Relaxed structures from a DFT study of Si on Hf's site in HfZrO4 (P21)

They can include metastable forms and reference structures, such as a clean host or a free molecule. Learned potentials proposed many of the starting structures, and made any amorphous part.

A periodic cell (Hf15O64SiZr16, charge +2), relaxed in r2SCAN:
96
Lattice="-0.0046 0 10.5321 10.0993 0 5.2652 -0.0023 10.1551 5.266" pbc="T T T"
O 2.275 0.715 1.698
Zr 1.17 2.576 2.435
O 2.862 3.276 3.321
O 0.148 1.276 3.729
O 5.257 1.272 3.848
O 0.181 6.421 3.859
O 0.202 3.84 4.029
O 2.788 0.783 4.407
O 7.876 0.75 4.524
O 2.808 5.887 4.53
Hf 3.863 2.55 5.065
Hf 6.269 0.008 5.412
Hf 1.163 5.098 5.423
Si 0.935 9.747 5.697
O 2.217 3.319 5.942
O 7.246 3.248 5.964
O 2.1 8.42 5.989
O 10.04 1.038 6.278
O 4.851 1.239 6.393
O 4.863 6.334 6.447
O 4.867 3.781 6.675
O 2.196 0.748 7.234
O 7.203 0.729 7.175
O 2.182 5.789 7.171
O 7.222 5.793 7.163
Zr 6.234 2.533 7.716
Zr 1.17 2.578 7.702
Zr 6.278 7.594 7.713
Zr 1.235 7.546 7.828
Zr 3.882 5.056 8.046
Zr 8.924 5.097 8.046
Zr 4.004 10.13 8.088
O 7.916 3.288 8.594
O 7.997 8.303 8.613
O 2.914 8.364 8.615
O 2.866 3.228 8.674
O -0.004 1.422 8.88
O 4.953 1.242 9.125
O 5.237 6.334 9.107
O 0.161 6.349 9.151
O 0.196 3.846 9.33
O 5.253 3.805 9.337
O 5.288 8.882 9.309
O 0.193 8.891 9.406
O 7.804 0.809 9.767
O 7.911 5.829 9.812
O 2.815 5.869 9.787
Hf 8.919 2.558 10.323
Hf 3.904 7.588 10.344
Hf 3.904 2.641 10.42
Hf 8.911 7.601 10.375
Hf 6.199 0.004 10.684
O 2.314 0.699 10.703
Hf 1.169 5.081 10.688
Hf 6.249 5.082 10.688
Hf 1.198 10.146 10.696
O 7.258 3.29 11.228
O 2.233 3.373 11.276
O 2.306 8.434 11.279
O 7.306 8.39 11.265
O 9.928 1.248 11.585
O 4.832 1.272 11.718
O 4.868 6.338 11.715
O 9.914 6.352 11.743
O 4.877 3.815 11.923
O 9.896 3.814 11.904
O 4.931 8.846 11.908
O 9.996 8.858 12.041
O 7.2 0.739 12.423
O 7.217 5.792 12.436
O 2.178 5.86 12.425
Zr 6.262 2.565 12.996
Zr 1.236 7.618 13.024
Zr 6.272 7.584 13.028
Zr 3.915 10.068 13.161
Zr 8.907 0.026 13.285
Zr 3.857 5.094 13.321
Zr 8.918 5.081 13.335
Zr 8.876 10.151 13.337
O 7.904 3.309 13.908
O 7.959 8.339 13.895
O 2.858 8.435 13.95
O 5.192 6.355 14.386
O 5.206 3.817 14.59
O 5.25 8.876 14.581
O 0.199 9.1 14.843
O 7.86 5.872 15.077
Hf 8.967 2.474 15.577
Hf 3.854 7.626 15.638
Hf 8.926 7.611 15.661
Hf 6.234 5.046 15.953
O 7.284 8.422 16.522
O 9.906 6.321 17
O 9.894 3.732 17.187
O 4.865 8.864 17.181
O 9.993 8.869 17.284

A periodic cell (Hf15O64SiZr16, charge +1, atomic moments summing to 0.9 μB), relaxed in r2SCAN:
96
Lattice="-0.0046 0 10.5321 10.0993 0 5.2652 -0.0023 10.1551 5.266" pbc="T T T"
O 2.083 0.49 1.671
Zr 1.101 2.586 2.431
Zr 3.929 0.001 2.825
O 2.886 3.207 3.309
O 0.217 1.304 3.876
O 5.242 1.29 3.867
O 0.229 6.451 3.904
O 0.21 3.875 4.058
O 2.831 0.743 4.493
O 7.877 0.781 4.584
O 2.893 5.789 4.589
Hf 3.853 2.56 5.09
Hf 1.176 0.047 5.461
Hf 6.236 0.046 5.455
Hf 1.191 5.125 5.465
O 2.247 8.227 5.947
O 2.195 3.305 5.966
O 7.241 3.273 6.005
O 4.821 1.275 6.453
O 4.912 6.345 6.479
O 9.734 1.413 6.618
O 4.878 3.808 6.706
O 0.057 9.034 6.662
O 2.164 5.771 7.235
O 7.25 5.836 7.196
O 2.17 0.732 7.265
O 7.13 0.696 7.254
Zr 6.237 2.546 7.766
Zr 1.157 2.607 7.76
Zr 1.215 7.599 7.836
Zr 6.299 7.642 7.753
Zr 8.936 0.083 8.064
Zr 3.892 5.08 8.082
Zr 8.949 5.167 8.097
O 7.926 3.335 8.63
O 2.931 8.334 8.605
O 8.052 8.356 8.634
O 2.892 3.231 8.666
O 0 1.46 8.991
O 5.263 6.365 9.127
O 5.043 1.272 9.17
O 0.2 6.396 9.186
O 5.279 8.914 9.329
O 5.248 3.828 9.371
O 0.203 3.894 9.35
O 0.212 8.937 9.376
O 7.856 0.832 9.802
O 2.868 5.847 9.847
O 7.937 5.896 9.861
O 2.473 0.508 10.017
Hf 3.884 2.626 10.421
Hf 8.932 2.603 10.364
Hf 3.909 7.619 10.377
Hf 8.985 7.698 10.396
Hf 6.222 0.046 10.718
Hf 1.174 5.131 10.726
Hf 6.267 5.113 10.708
O 2.186 3.304 11.259
O 7.256 3.312 11.255
O 2.255 8.41 11.252
O 7.324 8.425 11.263
O 4.789 1.275 11.749
O 9.914 1.32 11.684
O 4.889 6.367 11.732
O 9.925 6.441 11.785
O 4.866 3.825 11.939
O 9.903 3.878 11.938
O 4.905 8.89 11.94
O 7.205 0.771 12.459
O 2.175 5.836 12.472
O 7.225 5.817 12.462
Zr 6.245 2.593 13.032
Zr 6.292 7.641 13.015
Zr 1.238 7.676 13.021
Zr 8.925 0.096 13.338
Zr 3.859 5.086 13.34
Zr 3.882 10.111 13.277
Zr 8.92 5.133 13.369
O 7.879 3.369 13.928
O 2.979 8.291 13.881
O 8.022 8.336 13.853
O 5.261 6.351 14.391
O 5.213 3.827 14.623
O 5.312 8.903 14.601
O 0.379 9.073 14.792
O 7.907 5.89 15.131
Hf 8.955 2.548 15.64
Hf 3.99 7.573 15.615
Hf 8.943 7.672 15.664
Hf 6.266 5.051 15.984
Si 1.377 9.633 16.132
O 7.291 8.445 16.529
O 9.934 6.431 17.033
O 9.929 3.914 17.21
O 4.893 8.886 17.203
O 9.977 8.952 17.272

A periodic cell (Hf15O64SiZr16), relaxed in r2SCAN:
96
Lattice="-0.0046 0 10.5321 10.0993 0 5.2652 -0.0023 10.1551 5.266" pbc="T T T"
O 2.007 0.499 1.735
Zr 1.096 2.515 2.386
O 2.858 3.189 3.281
O 5.19 1.269 3.832
O 0.172 1.293 3.865
O 0.207 6.446 3.888
O 0.178 3.86 4.042
O 2.803 0.731 4.481
O 7.837 0.776 4.555
O 2.874 5.772 4.574
Hf 3.826 2.541 5.067
Hf 1.141 0.04 5.427
Hf 6.188 0.033 5.437
Hf 1.166 5.109 5.439
O 2.165 3.296 5.934
O 2.263 8.26 5.938
O 7.213 3.267 5.98
O 4.792 1.274 6.438
O 4.888 6.338 6.465
O 9.675 1.403 6.592
O 0.032 9.021 6.609
O 4.849 3.805 6.686
O 2.127 0.733 7.172
O 7.106 0.68 7.227
O 2.138 5.769 7.209
O 7.227 5.822 7.182
Zr 6.2 2.527 7.743
Zr 1.128 2.589 7.728
Zr 6.275 7.638 7.742
Zr 1.181 7.62 7.792
Zr 8.916 0.06 8.018
Zr 3.834 10.149 8.037
Zr 3.86 5.071 8.069
Zr 8.928 5.147 8.084
O 2.866 3.204 8.62
O 7.89 3.325 8.609
O 2.91 8.301 8.589
O 8.044 8.351 8.615
O 5.072 1.254 9.138
O 5.241 6.348 9.111
O 0.182 6.389 9.156
O 0.172 3.886 9.326
O 0.183 8.92 9.336
O 5.25 8.896 9.311
O 5.204 3.801 9.354
O 7.839 0.803 9.78
O 2.847 5.819 9.835
O 7.915 5.886 9.844
O 2.625 0.461 9.883
Hf 8.903 2.587 10.333
Hf 3.83 2.543 10.379
Hf 3.884 7.613 10.362
Hf 8.997 7.726 10.379
Hf 6.201 0.025 10.694
Hf 1.148 5.112 10.708
Hf 6.241 5.088 10.682
O 2.153 3.268 11.212
O 7.224 3.289 11.23
O 2.212 8.387 11.221
O 7.304 8.415 11.239
O 4.783 1.255 11.724
O 9.873 1.311 11.671
O 4.863 6.349 11.711
O 9.901 6.433 11.758
O 4.831 3.797 11.92
O 9.875 3.868 11.917
O 4.861 8.884 11.921
O 7.188 0.751 12.437
O 7.194 5.8 12.441
O 2.146 5.808 12.455
Zr 6.208 2.568 13.011
Zr 6.25 7.64 12.981
Zr 1.21 7.665 12.998
Zr 8.908 0.087 13.325
Zr 3.836 5.067 13.317
Zr 8.893 5.127 13.344
Zr 3.782 10.124 13.321
O 2.97 8.225 13.837
O 7.993 8.308 13.829
O 7.855 3.351 13.896
O 10.086 1.449 14.248
O 5.247 6.33 14.372
O 5.19 3.81 14.607
O 5.294 8.879 14.583
O 0.41 9.084 14.762
O 7.892 5.862 15.116
Hf 8.92 2.544 15.619
Hf 3.978 7.564 15.593
Hf 8.921 7.653 15.636
Hf 6.237 5.044 15.968
Si 1.49 9.716 16.085
O 7.269 8.415 16.509
O 9.908 6.415 17.013
O 9.912 3.891 17.192
O 4.879 8.875 17.19
O 9.943 8.942 17.239

A periodic cell (Hf31O128SiZr32), relaxed in r2SCAN:
192
Lattice="10.1016 -10.1551 -0.0009 -10.1016 -10.1551 0.0009 -10.097 0 -10.5312" pbc="T T T"
Hf -13.956 -15.244 -10.371
Hf -8.927 -15.222 -10.364
Hf -13.989 -10.153 -10.359
Hf -8.925 -10.139 -10.367
Hf -3.868 -10.133 -10.368
Hf -13.954 -5.07 -10.379
Hf -8.934 -5.04 -10.353
Si -18.862 -10.286 -10.183
O -7.907 -1.676 -9.853
O -7.873 -16.977 -9.821
O -12.935 -11.925 -9.816
O -7.891 -11.94 -9.831
O -2.788 -11.889 -9.78
O -12.951 -6.864 -9.834
O -2.84 -6.867 -9.842
O -7.904 -6.844 -9.844
O -9.963 -19.141 -9.702
O -10.302 -8.869 -9.37
O -10.304 -13.98 -9.33
O -5.237 -13.956 -9.343
O -15.382 -8.894 -9.337
O -5.231 -8.876 -9.34
O -10.292 -3.757 -9.314
O -5.231 -3.805 -9.336
O -10.296 -16.589 -9.12
O -5.233 -16.505 -9.138
O -15.321 -11.433 -9.11
O -10.273 -11.421 -9.125
O -5.217 -11.419 -9.126
O -0.087 -11.376 -9.063
O -10.285 -6.316 -9.136
O -5.236 -6.336 -9.133
O -7.968 -19.762 -8.656
O -12.986 -14.531 -8.606
O -7.941 -14.503 -8.608
O -2.9 -14.516 -8.609
O -13.01 -9.432 -8.621
O -7.931 -9.426 -8.629
O -2.815 -9.372 -8.645
O -7.922 -4.316 -8.626
Zr -8.897 -17.85 -8.144
Zr -13.951 -12.697 -8.059
Zr -8.914 -12.684 -8.063
Zr -3.88 -12.695 -8.066
Zr -13.977 -7.599 -8.069
Zr -8.92 -7.593 -8.08
Zr -3.86 -7.58 -8.089
Zr -8.907 -2.518 -8.012
Zr -11.3 -10.141 -7.752
Zr -11.268 -15.247 -7.735
Zr -6.247 -15.239 -7.749
Zr -16.32 -10.166 -7.729
Zr -1.222 -10.213 -7.726
Zr -6.23 -10.133 -7.742
Zr -6.227 -5.057 -7.736
Zr -11.29 -5.05 -7.736
O -7.215 -17.104 -7.229
O -12.26 -11.983 -7.177
O -7.216 -11.968 -7.187
O -2.161 -11.997 -7.166
O -12.273 -6.885 -7.207
O -7.208 -6.89 -7.21
O -2.18 -6.883 -7.172
O -7.185 -1.843 -7.178
O 0.118 -8.898 -6.779
O -9.918 -13.964 -6.668
O -4.88 -13.964 -6.68
O -14.98 -8.88 -6.673
O -9.933 -8.882 -6.744
O -4.862 -8.877 -6.688
O -9.923 -3.801 -6.659
O -4.863 -3.801 -6.663
O -9.902 -16.515 -6.469
O -4.872 -16.494 -6.467
O -9.916 -11.421 -6.46
O -4.856 -11.419 -6.461
O -9.907 -6.334 -6.48
O -4.858 -6.33 -6.467
O -14.95 -11.418 -6.448
O 0.188 -11.436 -6.418
O -7.257 -14.5 -5.972
O -2.206 -14.486 -5.964
O -12.322 -9.396 -5.998
O -7.252 -9.388 -5.99
O -2.217 -9.425 -5.958
O 2.812 -9.395 -6.006
O -7.254 -4.32 -5.97
O -2.196 -4.327 -5.966
Hf -6.236 -17.765 -5.45
Hf -11.282 -7.603 -5.461
Hf -1.189 -7.614 -5.455
Hf -11.269 -12.693 -5.43
Hf -6.224 -12.696 -5.441
Hf -1.186 -12.697 -5.398
Hf -6.218 -7.602 -5.448
Hf -6.205 -2.54 -5.416
Hf -8.945 -15.233 -5.105
Hf -3.884 -15.225 -5.095
Hf -8.919 -10.151 -5.136
Hf 1.176 -10.158 -5.094
Hf -13.978 -10.133 -5.096
Hf -3.901 -10.139 -5.085
Hf -8.929 -5.068 -5.1
Hf -3.867 -5.079 -5.091
O -2.857 -17.017 -4.577
O -7.884 -11.946 -4.568
O -2.859 -11.934 -4.551
O 2.22 -11.929 -4.556
O -2.86 -6.883 -4.56
O 2.198 -6.864 -4.576
O -7.888 -6.845 -4.6
O -2.812 -1.76 -4.533
O -10.272 -8.888 -4.214
O -5.251 -13.946 -4.067
O -0.185 -13.946 -4.058
O -5.263 -8.868 -4.073
O -0.188 -8.874 -4.109
O 4.838 -8.876 -4.084
O -5.226 -3.796 -4.057
O -0.193 -3.789 -4.056
O -5.237 -16.485 -3.861
O -0.2 -16.483 -3.878
O -5.226 -6.335 -3.854
O -0.196 -6.328 -3.861
O -10.239 -11.413 -3.825
O -5.25 -11.401 -3.841
O -0.181 -11.414 -3.839
O 4.899 -11.418 -3.845
O -2.89 -19.554 -3.367
O -2.892 -14.494 -3.354
O -7.957 -9.438 -3.364
O 2.158 -9.434 -3.352
O -7.956 -14.511 -3.343
O 2.163 -14.517 -3.345
O -2.912 -9.432 -3.333
O -2.879 -4.35 -3.346
Zr -3.869 -17.737 -2.796
Zr -8.887 -12.665 -2.793
Zr -3.88 -12.671 -2.786
Zr 1.19 -12.674 -2.788
Zr -8.925 -7.589 -2.841
Zr -3.887 -7.612 -2.785
Zr 1.175 -7.585 -2.816
Zr -3.826 -2.522 -2.776
Zr -6.243 -15.211 -2.467
Zr -1.188 -15.207 -2.457
Zr -11.288 -10.118 -2.51
Zr -1.197 -10.132 -2.473
Zr 3.868 -10.135 -2.479
Zr -6.235 -5.072 -2.462
Zr -6.317 -10.169 -2.448
Zr -1.177 -5.015 -2.443
O -2.213 -16.971 -1.904
O -7.179 -12.024 -1.929
O -2.171 -11.953 -1.908
O 2.903 -11.971 -1.918
O -7.213 -6.923 -1.92
O -2.18 -6.861 -1.923
O 2.877 -6.894 -1.929
O -2.075 -1.827 -1.891
O -10.187 -8.664 -1.717
O -4.881 -13.954 -1.405
O 0.179 -13.924 -1.398
O -4.997 -8.901 -1.398
O 5.215 -8.871 -1.42
O 0.156 -8.849 -1.431
O -4.866 -3.806 -1.409
O 0.193 -3.691 -1.375
O -4.885 -16.486 -1.197
O 0.2 -16.443 -1.195
O -4.873 -11.424 -1.171
O 0.189 -11.391 -1.196
O 5.277 -11.42 -1.193
O -4.871 -6.356 -1.186
O 0.189 -6.285 -1.207
O -9.784 -11.14 -0.975
O 2.838 -14.473 -0.706
O -2.214 -14.44 -0.704
O -2.249 -9.366 -0.722
O 2.839 -9.4 -0.713
O 7.857 -9.397 -0.727
O -2.187 -4.289 -0.686
O 2.836 -4.314 -0.698
O -7.536 -9.498 -0.622
Hf -1.133 -17.819 -0.224
Hf -1.173 -12.677 -0.168
Hf 3.88 -12.686 -0.173
Hf -6.27 -7.625 -0.162
Hf -1.183 -7.583 -0.188
Hf 3.865 -7.604 -0.176
Hf -6.229 -12.691 -0.15
Hf -1.091 -2.409 -0.129

A periodic cell (Hf31O128SiZr32, charge +2), relaxed in r2SCAN:
192
Lattice="10.1016 -10.1551 -0.0009 -10.1016 -10.1551 0.0009 -10.097 0 -10.5312" pbc="T T T"
Hf -13.953 -15.261 -10.379
Hf -8.912 -15.214 -10.382
Hf -13.985 -10.139 -10.371
Hf -8.923 -10.148 -10.375
Hf -3.861 -10.147 -10.378
Hf -13.954 -5.061 -10.374
Hf -8.906 -5.068 -10.355
O -7.89 -17.007 -9.789
O -12.94 -11.933 -9.846
O -7.894 -11.945 -9.839
O -2.872 -11.946 -9.829
O -12.957 -6.885 -9.838
O -7.888 -6.869 -9.849
O -2.831 -6.872 -9.849
O -7.885 -2.019 -9.775
O -9.799 -19.108 -9.569
O -18.146 -10.757 -9.398
O -10.311 -8.889 -9.361
O -5.216 -8.883 -9.352
O -5.214 -3.834 -9.356
O -10.297 -13.971 -9.34
O -5.253 -13.955 -9.341
O -15.495 -8.92 -9.317
O -10.29 -3.848 -9.329
O -15.329 -11.473 -9.174
O -10.331 -16.536 -9.125
O -5.232 -16.503 -9.144
O -10.277 -11.424 -9.126
O -5.231 -11.406 -9.141
O -10.283 -6.361 -9.142
O -5.219 -6.352 -9.14
O -0.357 -11.571 -9.001
O -2.789 -9.372 -8.668
O -12.984 -14.524 -8.626
O -7.96 -14.528 -8.61
O -2.897 -14.522 -8.611
O -13.051 -9.454 -8.616
O -7.935 -9.434 -8.638
O -7.946 -4.383 -8.601
Zr -13.933 -12.717 -8.086
Zr -8.913 -12.68 -8.071
Zr -3.89 -12.687 -8.073
Zr -13.981 -7.604 -8.072
Zr -8.914 -7.606 -8.08
Zr -3.861 -7.593 -8.075
Zr -8.974 -17.642 -8.031
Zr -8.981 -2.532 -8.012
Zr -6.236 -15.208 -7.755
Zr -11.296 -10.143 -7.751
Zr -11.295 -15.191 -7.727
Zr -16.249 -10.262 -7.715
Zr -1.217 -10.235 -7.729
Zr -6.238 -10.138 -7.745
Zr -11.292 -5.082 -7.747
Zr -6.237 -5.07 -7.749
O -7.229 -17.045 -7.222
O -12.259 -11.988 -7.191
O -7.215 -11.975 -7.194
O -12.282 -6.91 -7.199
O -7.204 -6.903 -7.202
O -2.171 -6.864 -7.183
O -7.205 -1.844 -7.172
O -2.229 -11.977 -7.116
O 0.136 -8.876 -6.818
O -4.87 -13.965 -6.677
O -9.918 -13.95 -6.666
O -14.982 -8.9 -6.671
O -9.928 -8.882 -6.703
O -4.858 -8.879 -6.695
O -9.939 -3.808 -6.658
O -4.866 -3.797 -6.68
O -9.901 -16.483 -6.485
O -4.88 -16.505 -6.477
O -14.96 -11.407 -6.499
O -9.919 -11.41 -6.451
O -4.87 -11.414 -6.467
O -9.91 -6.341 -6.474
O -4.852 -6.334 -6.469
O 0.173 -11.427 -6.425
O 2.723 -9.364 -6.244
O -7.254 -14.479 -5.981
O -2.202 -14.501 -5.966
O -12.306 -9.406 -5.985
O -7.255 -9.393 -5.989
O -2.212 -9.404 -5.963
O -7.25 -4.329 -5.967
O -2.201 -4.312 -5.972
Hf -6.234 -17.765 -5.475
Hf -11.273 -7.609 -5.453
Hf -6.214 -7.605 -5.454
Hf -1.205 -7.613 -5.455
Hf -11.26 -12.685 -5.427
Hf -6.222 -12.69 -5.446
Hf -1.194 -12.708 -5.409
Hf -6.225 -2.562 -5.429
Hf -8.927 -15.205 -5.097
Hf -3.881 -15.232 -5.107
Hf 1.173 -10.154 -5.115
Hf -13.965 -10.138 -5.097
Hf -8.923 -10.14 -5.113
Hf -3.887 -10.142 -5.106
Hf -8.93 -5.067 -5.104
Hf -3.873 -5.073 -5.097
O -2.848 -17.029 -4.571
O -7.875 -11.929 -4.557
O 2.228 -11.903 -4.569
O -2.854 -6.873 -4.564
O -7.884 -6.849 -4.581
O 2.206 -6.85 -4.598
O -2.848 -11.931 -4.544
O -2.809 -1.755 -4.548
O -5.24 -13.952 -4.074
O -0.189 -13.95 -4.058
O -10.295 -8.872 -4.104
O -5.243 -8.868 -4.081
O -0.18 -8.874 -4.128
O 4.842 -8.879 -4.109
O -5.216 -3.79 -4.064
O -0.178 -3.778 -4.058
O -5.239 -16.5 -3.884
O -0.172 -16.486 -3.869
O -5.237 -11.406 -3.864
O -0.167 -11.408 -3.856
O 4.902 -11.419 -3.876
O -5.224 -6.332 -3.86
O -0.186 -6.323 -3.88
O -10.224 -11.404 -3.796
O -2.898 -19.581 -3.352
O -7.934 -14.495 -3.353
O -2.887 -14.525 -3.355
O 2.174 -14.492 -3.364
O -7.922 -9.407 -3.385
O 2.205 -9.4 -3.441
O -2.87 -4.343 -3.352
O -2.904 -9.433 -3.34
Zr -3.873 -17.744 -2.816
Zr -8.86 -12.673 -2.784
Zr -3.844 -12.674 -2.822
Zr 1.191 -12.674 -2.797
Zr -8.882 -7.57 -2.839
Zr -3.866 -7.598 -2.792
Zr 1.179 -7.588 -2.833
Zr -3.822 -2.515 -2.787
Zr -6.232 -15.234 -2.488
Zr -1.175 -15.214 -2.47
Zr -11.306 -10.13 -2.502
Zr -6.249 -10.143 -2.508
Zr -1.193 -10.142 -2.482
Zr 3.877 -10.143 -2.493
Zr -6.216 -5.035 -2.477
Zr -1.165 -5.019 -2.451
O -2.145 -17.071 -1.916
O -2.139 -11.986 -1.93
O 2.904 -11.964 -1.933
O -7.182 -11.943 -1.885
O -2.163 -6.869 -1.929
O 2.888 -6.895 -1.942
O -7.219 -6.837 -1.918
O -2.066 -1.803 -1.9
O -9.914 -8.862 -1.483
O -4.851 -13.964 -1.422
O 0.193 -13.953 -1.408
O -4.976 -8.877 -1.388
O 0.169 -8.863 -1.446
O 5.241 -8.88 -1.431
O -4.855 -3.786 -1.407
O 0.195 -3.694 -1.383
O -4.856 -16.497 -1.22
O 0.198 -16.496 -1.194
O -4.811 -11.409 -1.234
O 0.197 -11.407 -1.202
O 5.273 -11.407 -1.219
O -4.853 -6.329 -1.203
O 0.201 -6.296 -1.218
O -9.757 -11.192 -0.975
O -7.509 -9.29 -0.755
O -2.195 -14.485 -0.712
O 2.849 -14.464 -0.706
O -2.239 -9.384 -0.722
O 2.842 -9.404 -0.74
O 7.941 -9.405 -0.697
O -2.187 -4.306 -0.693
O 2.855 -4.303 -0.722
Hf -1.17 -17.771 -0.197
Hf -6.098 -12.733 -0.232
Hf -1.164 -12.685 -0.177
Hf 3.886 -12.671 -0.18
Si -9.003 -9.846 -0.249
Hf -6.247 -7.561 -0.178
Hf -1.173 -7.593 -0.192
Hf 3.876 -7.621 -0.187
Hf -1.129 -2.479 -0.096

A periodic cell (Hf31O128SiZr32, charge +4), relaxed in r2SCAN:
192
Lattice="10.1016 -10.1551 -0.0009 -10.1016 -10.1551 0.0009 -10.097 0 -10.5312" pbc="T T T"
Hf -13.948 -15.271 -10.36
Hf -8.926 -15.214 -10.355
Hf -14.016 -10.164 -10.364
Si -19.754 -10.061 -10.432
Hf -3.91 -10.134 -10.367
Hf -13.967 -5.047 -10.351
Hf -8.957 -5.023 -10.424
Hf -8.941 -10.137 -10.345
O -18.081 -9.806 -10.127
O -7.907 -17.032 -9.798
O -12.976 -11.945 -9.847
O -7.899 -11.927 -9.81
O -2.831 -11.915 -9.811
O -12.952 -6.858 -9.808
O -2.86 -6.879 -9.815
O -7.877 -6.76 -9.79
O -7.866 -2.886 -9.59
O -0.256 -8.906 -9.382
O -10.295 -13.953 -9.32
O -5.244 -13.942 -9.327
O -15.407 -8.884 -9.321
O -10.328 -8.852 -9.325
O -5.267 -8.875 -9.335
O -5.211 -3.856 -9.323
O -10.325 -3.745 -9.251
O -15.413 -11.465 -9.193
O -0.021 -11.264 -9.187
O -10.301 -16.502 -9.127
O -5.229 -16.477 -9.129
O -10.293 -11.406 -9.101
O -5.236 -11.41 -9.125
O -5.212 -6.361 -9.101
O -10.262 -6.285 -9.141
O -7.948 -19.67 -8.669
O -7.844 -4.099 -8.728
O -12.98 -14.516 -8.605
O -7.951 -14.509 -8.608
O -2.9 -14.506 -8.611
O -13.041 -9.477 -8.601
O -7.954 -9.401 -8.601
O -2.922 -9.445 -8.602
Zr -13.939 -12.694 -8.082
Zr -8.925 -12.671 -8.052
Zr -3.879 -12.67 -8.059
Zr -8.932 -7.582 -8.059
Zr -8.941 -17.704 -8.05
Zr -13.948 -7.605 -8.049
Zr -3.869 -7.625 -8.045
Zr -9.047 -2.426 -7.883
Zr -11.284 -15.202 -7.715
Zr -6.245 -15.198 -7.728
Zr -16.241 -10.177 -7.695
Zr -11.294 -10.129 -7.709
Zr -6.257 -10.139 -7.735
Zr -1.25 -10.114 -7.687
Zr -11.302 -5.056 -7.727
Zr -6.109 -5.097 -7.679
O -7.231 -17.039 -7.195
O -12.256 -11.992 -7.182
O -7.227 -11.964 -7.152
O -2.117 -11.988 -7.213
O -12.254 -6.909 -7.183
O -2.165 -6.895 -7.175
O -7.23 -6.844 -7.158
O -7.257 -1.785 -7.19
O -4.87 -13.955 -6.672
O -9.922 -13.942 -6.653
O -4.899 -8.875 -6.668
O 0.162 -8.859 -6.706
O -4.84 -3.803 -6.654
O -14.954 -8.885 -6.647
O -9.922 -8.864 -6.643
O -9.916 -3.79 -6.636
O -9.898 -16.48 -6.474
O -4.868 -16.498 -6.48
O -14.968 -11.427 -6.488
O -4.847 -11.417 -6.473
O -9.908 -6.321 -6.46
O -9.907 -11.401 -6.406
O 0.135 -11.373 -6.416
O -4.856 -6.332 -6.446
O 2.797 -9.376 -6.088
O -7.261 -14.467 -5.971
O -2.205 -14.48 -5.964
O -2.221 -9.381 -5.963
O -7.276 -4.32 -6.031
O -12.302 -9.409 -5.947
O -7.274 -9.391 -5.925
O -2.192 -4.342 -5.943
Hf -6.211 -12.706 -5.45
Hf -6.233 -17.762 -5.448
Hf -11.281 -12.689 -5.416
Hf -1.194 -12.7 -5.39
Hf -11.267 -7.606 -5.419
Hf -6.242 -7.614 -5.417
Hf -1.178 -7.582 -5.43
Hf -6.241 -2.546 -5.429
Hf -8.933 -15.212 -5.095
Hf -3.875 -15.248 -5.105
Hf -13.983 -10.152 -5.085
Hf -8.94 -10.136 -5.056
Hf -3.887 -10.137 -5.116
Hf 1.173 -10.127 -5.081
Hf -8.922 -5.082 -5.073
Hf -3.858 -5.081 -5.056
O -2.85 -17.038 -4.563
O -2.844 -11.931 -4.575
O 2.191 -11.937 -4.578
O 2.206 -6.844 -4.562
O -7.897 -6.872 -4.503
O -2.868 -6.894 -4.527
O -2.842 -1.776 -4.549
O -7.803 -11.862 -4.446
O -5.231 -13.974 -4.073
O -0.186 -13.954 -4.052
O -5.259 -8.908 -4.079
O -0.216 -8.871 -4.077
O 4.826 -8.891 -4.076
O -5.258 -3.815 -4.067
O -10.299 -8.874 -4.007
O -0.185 -3.783 -4.048
O -5.227 -16.524 -3.887
O -0.177 -16.492 -3.857
O -5.203 -11.458 -3.895
O 4.856 -11.427 -3.873
O -0.187 -6.326 -3.872
O -10.245 -11.419 -3.791
O -0.18 -11.407 -3.842
O -5.235 -6.37 -3.827
O -7.929 -14.458 -3.361
O -2.873 -14.528 -3.355
O 2.175 -14.51 -3.351
O 2.154 -9.435 -3.374
O -2.927 -19.608 -3.333
O -2.945 -9.472 -3.319
O -2.895 -4.355 -3.333
O -7.945 -9.431 -3.196
Zr -3.887 -17.766 -2.801
Zr -8.889 -12.68 -2.787
Zr -3.802 -12.706 -2.822
Zr 1.182 -12.667 -2.785
Zr -8.916 -7.589 -2.76
Zr -3.881 -7.645 -2.771
Zr 1.173 -7.609 -2.805
Zr -3.887 -2.523 -2.796
Zr -6.213 -10.276 -2.604
Zr -6.237 -15.273 -2.511
Zr -1.166 -15.211 -2.469
Zr -11.347 -10.153 -2.478
Zr -1.194 -10.141 -2.463
Zr 3.858 -10.139 -2.462
Zr -6.24 -5.075 -2.459
Zr -1.188 -5.051 -2.484
O -2.162 -17.065 -1.927
O -2.127 -11.998 -1.925
O 2.885 -11.974 -1.914
O -2.172 -6.881 -1.929
O 2.891 -6.949 -1.947
O -2.143 -1.847 -1.925
O -7.229 -6.931 -1.832
O -7.299 -11.9 -1.683
O -4.843 -13.978 -1.414
O 0.193 -13.948 -1.389
O -5.21 -8.929 -1.362
O 0.134 -8.861 -1.401
O 5.218 -8.886 -1.4
O -4.871 -3.813 -1.402
O 0.192 -3.741 -1.383
O -4.807 -11.442 -1.277
O -9.896 -8.93 -1.266
O -4.857 -16.509 -1.203
O 0.189 -16.494 -1.201
O 0.182 -11.397 -1.178
O 5.244 -11.422 -1.199
O -4.828 -6.354 -1.177
O 0.196 -6.3 -1.21
O 0.122 -1.138 -1.024
O 2.911 -4.467 -0.775
O -2.191 -14.503 -0.696
O 2.856 -14.501 -0.689
O 2.814 -9.386 -0.704
O 7.897 -9.406 -0.695
O -2.32 -9.339 -0.735
O -2.184 -4.336 -0.692
Hf -6.079 -12.814 -0.254
Hf -1.219 -17.7 -0.186
Hf -1.166 -12.69 -0.156
Hf 3.863 -12.684 -0.162
Hf -1.192 -7.586 -0.176
Hf 3.848 -7.596 -0.165
Hf -6.174 -7.482 -0.086
Hf -1.227 -2.567 -0.139
